Relaxed structures from a DFT study of Si on C's site next to a vacancy of C in C (Fd-3m)

They can include metastable forms, forms that only their symmetry keeps from distorting, and reference structures, such as a clean host or a free molecule. Many lattices were held, and may come from another functional. Learned potentials proposed many of the starting structures, and made any amorphous part.

A supercell with the defect (214 C and 1 Si atoms, charge -2), relaxed in r2SCAN:
215
Lattice="0 0 10.6793 0 -10.6793 0 10.6793 0 0" pbc="T T T"
C 0.452 -10.222 0.449
C 4.008 -10.231 0.445
C 7.574 -10.238 0.443
C 5.809 -8.476 0.445
C 9.357 -8.448 0.449
C 7.572 -6.676 0.443
C 5.811 -4.884 0.4
C 9.348 -4.892 0.445
C 0.423 -3.091 0.445
C 4.016 -3.088 0.4
C 7.567 -3.115 0.435
C 2.223 -1.328 0.443
C 5.785 -1.333 0.435
C 9.34 -1.326 0.443
C 2.247 -8.424 0.466
C 0.476 -6.653 0.467
C 4.113 -6.666 0.453
C 2.235 -4.785 0.454
C 4.885 -4.014 1.225
C 6.69 -9.359 1.332
C 3.122 -9.337 1.342
C 10.243 -9.336 1.342
C 4.939 -7.591 1.324
C 8.463 -7.566 1.337
C 6.676 -5.79 1.329
C 10.242 -5.777 1.342
C 1.309 -3.961 1.324
C 8.451 -4.006 1.332
C 3.109 -2.223 1.329
C 6.663 -2.236 1.325
C 10.22 -2.21 1.332
C 1.334 -0.437 1.337
C 4.894 -0.448 1.332
C 8.453 -0.446 1.333
C 1.374 -7.526 1.37
Si 3.56 -5.34 1.78
C 2.226 -10.231 2.228
C 5.786 -10.243 2.223
C 9.345 -10.234 2.227
C 4.01 -8.457 2.23
C 7.579 -8.47 2.227
C 0.457 -8.443 2.234
C 5.811 -6.719 2.235
C 9.348 -6.674 2.228
C 0.444 -4.889 2.23
C 7.557 -4.902 2.217
C 5.746 -3.153 2.19
C 2.181 -3.089 2.235
C 9.336 -3.114 2.222
C 0.43 -1.32 2.227
C 3.997 -1.342 2.217
C 7.556 -1.343 2.218
C 2.235 -6.666 2.334
C 4.896 -9.351 3.116
C 8.459 -9.353 3.116
C 1.335 -9.346 3.125
C 6.696 -7.589 3.114
C 10.232 -7.564 3.124
C 4.885 -5.894 3.106
C 8.451 -5.788 3.114
C 3.006 -4.013 3.106
C 6.644 -4.027 3.093
C 10.227 -4.003 3.116
C 4.873 -2.255 3.093
C 1.311 -2.203 3.114
C 8.441 -2.232 3.11
C 6.668 -0.458 3.11
C 3.112 -0.448 3.114
C 10.225 -0.441 3.116
C 3.104 -7.591 3.16
C 1.309 -5.795 3.159
C 0.441 -10.235 4.008
C 4.003 -10.243 4.006
C 7.562 -10.245 4.003
C 2.225 -8.477 4.029
C 5.79 -8.468 4.009
C 9.344 -8.459 4.008
C 0.423 -6.674 4.029
C 4.016 -6.72 4.031
C 7.567 -6.685 4.004
C 2.181 -4.884 4.031
C 5.746 -4.93 3.966
C 9.336 -4.897 4.006
C 3.97 -3.153 3.966
C 0.432 -3.11 4.009
C 7.544 -3.128 3.991
C 5.771 -1.356 3.991
C 2.215 -1.333 4.004
C 9.334 -1.338 4.003
C 3.113 -9.359 4.91
C 6.675 -9.355 4.895
C 10.234 -9.345 4.9
C 1.33 -7.569 4.908
C 4.894 -7.589 4.917
C 8.455 -7.568 4.899
C 3.109 -5.79 4.897
C 6.663 -5.794 4.883
C 10.22 -5.787 4.91
C 1.311 -4.005 4.916
C 4.873 -4.027 4.864
C 8.441 -4.01 4.888
C 3.105 -2.236 4.883
C 6.662 -2.237 4.882
C 10.224 -2.225 4.895
C 4.89 -0.458 4.888
C 8.449 -0.45 4.893
C 1.331 -0.445 4.899
C 2.224 -10.239 5.793
C 5.783 -10.245 5.781
C 9.343 -10.236 5.785
C 0.445 -8.455 5.795
C 4.007 -8.47 5.799
C 7.565 -8.46 5.785
C 2.223 -6.676 5.791
C 5.785 -6.685 5.786
C 9.34 -6.676 5.793
C 0.43 -4.893 5.799
C 3.998 -4.902 5.777
C 7.556 -4.902 5.776
C 2.215 -3.115 5.786
C 5.771 -3.128 5.764
C 9.334 -3.117 5.781
C 0.44 -1.334 5.785
C 3.998 -1.343 5.776
C 7.558 -1.342 5.777
C 4.896 -9.353 6.679
C 1.337 -9.341 6.684
C 8.456 -9.346 6.676
C 3.117 -7.566 6.683
C 6.679 -7.568 6.675
C 10.237 -7.563 6.685
C 1.333 -5.783 6.683
C 4.894 -5.788 6.671
C 8.454 -5.787 6.673
C 3.112 -4.006 6.671
C 6.668 -4.009 6.661
C 10.225 -4.004 6.678
C 1.331 -2.221 6.675
C 4.89 -2.232 6.661
C 8.449 -2.226 6.669
C 6.673 -0.45 6.669
C 3.113 -0.446 6.673
C 10.233 -0.443 6.676
C 0.447 -10.229 7.569
C 4.007 -10.234 7.565
C 7.566 -10.236 7.562
C 5.789 -8.459 7.564
C 9.35 -8.453 7.57
C 2.23 -8.448 7.577
C 0.452 -6.67 7.577
C 4.008 -6.674 7.568
C 7.574 -6.676 7.56
C 2.226 -4.892 7.567
C 5.786 -4.897 7.556
C 9.345 -4.893 7.565
C 0.441 -3.111 7.563
C 4.003 -3.114 7.556
C 7.562 -3.117 7.554
C 2.224 -1.326 7.56
C 5.783 -1.338 7.554
C 9.343 -1.334 7.562
C 6.69 -5.787 8.44
C 4.896 -4.003 8.447
C 8.459 -4.004 8.445
C 3.113 -2.209 8.439
C 6.675 -2.225 8.443
C 4.896 -0.441 8.445
C 3.122 -9.336 8.463
C 6.68 -9.345 8.454
C 10.241 -9.337 8.461
C 1.348 -7.551 8.475
C 4.904 -7.564 8.453
C 8.465 -7.563 8.457
C 3.122 -5.777 8.462
C 10.243 -5.778 8.463
C 1.335 -3.995 8.452
C 10.234 -2.219 8.453
C 1.337 -0.435 8.457
C 8.456 -0.443 8.453
C 5.789 -10.235 9.34
C 9.35 -10.229 9.346
C 7.575 -8.455 9.344
C 5.809 -6.674 9.322
C 4.01 -4.889 9.342
C 7.579 -4.892 9.329
C 2.225 -3.09 9.322
C 5.79 -3.11 9.33
C 9.344 -3.111 9.34
C 0.445 -1.324 9.344
C 4.007 -1.32 9.329
C 7.565 -1.334 9.339
C 2.23 -10.222 9.351
C 0.457 -8.443 9.356
C 4.015 -8.443 9.355
C 2.247 -6.653 9.375
C 9.357 -6.67 9.351
C 0.457 -4.885 9.355
C 1.348 -9.324 10.248
C 4.904 -9.346 10.234
C 8.464 -9.341 10.236
C 6.688 -7.569 10.23
C 10.255 -7.551 10.248
C 4.939 -5.795 10.208
C 8.463 -5.783 10.233
C 3.104 -3.96 10.208
C 6.696 -4.005 10.21
C 10.232 -3.995 10.234
C 1.33 -2.211 10.229
C 4.894 -2.203 10.21
C 8.455 -2.22 10.23
C 3.117 -0.436 10.233
C 6.679 -0.444 10.23
C 10.237 -0.435 10.236
C 3.15 -7.526 10.273
C 1.374 -5.75 10.273
